Relaxed point defects in Bi2OS2 (P4/nmm)

Each is one defect in a periodic cell, named by the atoms that it adds and removes. Nearby atoms may have rearranged, and its site needn't be the most stable one. Unless it was free, the lattice is the bulk crystal's, which may come from another functional.

One S vacancy (Bi32O16S31, charge +2), relaxed in HSE06:
79
Lattice="7.8959 7.8959 0 -7.8959 7.8959 0 0 0 13.9126" pbc="T T T"
O -2.955 2.971 0.007
O -4.921 4.941 0.013
O -1.001 4.923 0.012
O 2.976 4.922 0.012
O -2.969 6.891 0.006
O 4.941 6.891 0.006
O -0.992 8.88 0.004
O 2.966 8.88 0.003
O -2.968 10.867 0.007
O -1.001 12.836 0.012
Bi 0.987 4.938 1.249
Bi -6.909 8.88 1.165
Bi -2.962 8.88 1.249
Bi 0.989 8.882 1.246
Bi 4.938 8.88 1.247
Bi 0.987 12.827 1.249
Bi -2.96 4.931 1.3
Bi -2.96 12.827 1.3
S -0.999 2.962 2.609
S -4.931 6.899 2.607
S -0.991 6.896 2.592
S 2.956 6.896 2.594
S 6.897 6.898 2.609
S -4.931 10.857 2.607
S -0.992 10.858 2.594
S 2.957 10.859 2.595
Bi -1.054 3.014 5.083
Bi -4.866 6.848 5.081
Bi 6.844 6.845 5.083
Bi -0.966 6.914 5.086
Bi 2.945 6.913 5.087
Bi -0.967 10.841 5.088
Bi 2.947 10.842 5.089
Bi -4.865 10.907 5.081
S 0.98 4.927 5.448
S -2.968 8.878 5.446
S 4.93 8.878 5.447
S 0.981 12.83 5.448
S -2.966 4.931 5.484
S 4.931 4.931 5.484
S 0.981 8.878 5.455
S 0.982 0.983 5.585
Bi -6.909 8.881 8.21
S -0.959 2.932 8.497
S -4.943 6.925 8.498
S -0.976 6.901 8.46
S 2.969 6.9 8.461
S -4.947 10.825 8.496
S -0.977 10.854 8.46
S 2.969 10.856 8.463
S -0.963 14.819 8.499
Bi -2.963 4.932 8.798
Bi 0.989 4.948 8.83
Bi -2.934 8.878 8.827
Bi 0.988 8.879 8.821
Bi 4.91 8.878 8.827
Bi -2.958 12.827 8.797
Bi 0.988 12.809 8.83
S -2.956 4.933 11.304
S 0.992 4.949 11.314
S -2.933 8.878 11.313
S 0.992 8.879 11.326
S 4.922 8.879 11.312
S -2.954 12.827 11.304
S 0.992 12.809 11.314
Bi -1.065 3.033 12.715
Bi 3.031 3.032 12.719
Bi -4.863 6.828 12.717
Bi -0.973 6.925 12.656
Bi 2.942 6.924 12.657
Bi -0.973 10.834 12.657
Bi 2.94 10.835 12.657
Bi -1.064 14.725 12.714
O -0.981 0.984 13.882
O 0.988 2.944 13.87
O -6.909 6.917 13.872
O 0.988 6.898 13.911
O -4.941 8.879 13.881
O 0.987 10.86 13.911

One S vacancy (Bi32O16S31, charge +1, atomic moments summing to 0.6 μB), relaxed in HSE06:
79
Lattice="7.8959 7.8959 0 -7.8959 7.8959 0 0 0 13.9126" pbc="T T T"
O -2.956 2.968 0
O -4.924 4.938 0.004
O -0.997 4.925 0.004
O 2.971 4.925 0.005
O -2.966 6.895 -0.001
O 4.94 6.894 -0.001
O -2.966 10.863 -0.001
O -0.997 12.833 0.004
Bi 0.989 4.919 1.247
Bi -6.906 8.878 1.197
Bi -2.97 8.879 1.246
Bi 0.988 8.879 1.24
Bi 4.948 8.879 1.246
Bi 0.988 12.839 1.247
Bi -2.958 4.93 1.302
Bi -2.958 12.828 1.302
S -0.999 2.965 2.595
S 2.965 2.964 2.595
S -4.931 6.896 2.595
S -0.997 6.897 2.579
S 2.963 6.895 2.579
S -0.997 10.859 2.579
S 2.963 10.86 2.579
S -0.999 14.79 2.595
Bi -0.979 2.951 5.097
Bi -4.937 6.908 5.096
Bi -0.989 6.901 5.085
Bi 2.97 6.9 5.085
Bi -4.937 10.847 5.096
Bi -0.99 10.854 5.085
Bi 2.97 10.855 5.085
Bi -0.979 14.804 5.097
S 0.978 0.981 5.42
S -2.97 4.929 5.442
S 0.979 4.93 5.426
S 4.924 4.93 5.442
S -2.971 8.877 5.425
S 0.977 8.878 5.42
S 4.927 8.877 5.423
S 0.978 12.825 5.425
S -0.981 6.902 8.449
S 2.971 6.901 8.449
S -0.98 10.854 8.449
S 2.971 10.854 8.449
S -0.951 2.928 8.484
S -4.95 6.929 8.487
S -4.946 10.831 8.487
S -0.946 14.832 8.483
Bi -2.964 4.93 8.812
Bi 0.984 4.929 8.795
Bi -2.959 8.876 8.798
Bi 0.984 8.876 8.791
Bi 4.928 8.876 8.797
Bi -2.968 12.82 8.811
Bi 0.984 12.823 8.794
Bi -6.916 8.873 9
S -2.956 4.931 11.319
S 0.992 4.937 11.291
S -2.946 8.878 11.294
S 0.993 8.878 11.301
S 4.931 8.878 11.292
S -2.958 12.822 11.319
S 0.993 12.818 11.291
Bi -1.058 3.028 12.712
Bi -4.865 6.835 12.713
Bi -0.971 6.922 12.654
Bi 2.942 6.922 12.654
Bi -0.972 10.838 12.653
Bi 2.943 10.838 12.654
Bi -4.864 10.925 12.712
Bi -1.058 14.732 12.711
O -0.979 0.982 13.878
O 0.987 2.948 13.871
O -6.909 6.914 13.869
O 0.988 6.901 13.902
O -4.943 8.879 13.878
O -0.989 8.879 13.907
O 2.965 8.879 13.906
O 0.988 10.858 13.902

One S vacancy (Bi32O16S31), relaxed in HSE06:
79
Lattice="7.8959 7.8959 0 -7.8959 7.8959 0 0 0 13.9126" pbc="T T T"
Bi 0.986 4.926 1.229
Bi -6.909 8.879 1.196
Bi -2.968 8.88 1.229
Bi 0.988 8.881 1.227
Bi 4.946 8.88 1.228
Bi 0.987 12.838 1.228
Bi -2.96 4.931 1.266
Bi -2.96 12.827 1.267
S -1.003 2.969 2.598
S -4.924 6.892 2.598
S -0.997 6.897 2.582
S 2.962 6.894 2.582
S -4.924 10.863 2.599
S -0.997 10.858 2.582
S 2.963 10.86 2.581
S -1.002 14.786 2.598
Bi -0.969 2.941 5.103
Bi -4.948 6.915 5.103
Bi -0.991 6.897 5.09
Bi 2.969 6.896 5.089
Bi -4.948 10.838 5.103
Bi -0.992 10.856 5.09
Bi 2.97 10.858 5.089
Bi -0.969 14.812 5.103
S 0.975 0.981 5.371
S -2.973 4.93 5.442
S 0.979 4.932 5.427
S 4.923 4.929 5.442
S -2.97 8.878 5.431
S 0.975 8.878 5.415
S 4.926 8.878 5.424
S 0.978 12.824 5.427
S -0.984 6.908 8.447
S 2.966 6.908 8.447
S -0.985 10.85 8.448
S 2.967 10.851 8.447
S -0.945 2.917 8.538
S -4.958 6.937 8.54
S -4.959 10.821 8.54
S -0.946 14.84 8.538
Bi -2.956 4.932 8.808
Bi 0.993 4.911 8.788
Bi -2.98 8.88 8.798
Bi 0.993 8.88 8.785
Bi 4.965 8.88 8.796
Bi -2.955 12.827 8.808
Bi 0.992 12.848 8.788
Bi -6.904 8.881 9.303
S -2.955 4.934 11.333
S 0.994 4.95 11.293
S -2.929 8.879 11.303
S 0.994 8.879 11.301
S 4.914 8.879 11.3
S -2.954 12.825 11.333
S 0.994 12.809 11.293
Bi -0.98 6.915 12.641
Bi 2.948 6.915 12.642
Bi -0.981 10.843 12.641
Bi 2.947 10.842 12.642
Bi -1.037 3.004 12.675
Bi -4.887 6.856 12.678
Bi 6.858 6.858 12.674
Bi -4.89 10.9 12.679
O -0.977 0.984 13.877
O 0.987 2.942 13.866
O -2.953 2.962 13.899
O -4.931 4.941 13.902
O -0.991 4.92 13.901
O 2.965 4.921 13.902
O -6.909 6.919 13.867
O -2.967 6.9 13.897
O 0.987 6.9 13.899
O 4.943 6.9 13.898
O -4.945 8.879 13.877
O -0.989 8.88 13.903
O 2.964 8.88 13.902
O -2.967 10.858 13.898
O 0.987 10.858 13.899
O -0.991 12.838 13.901
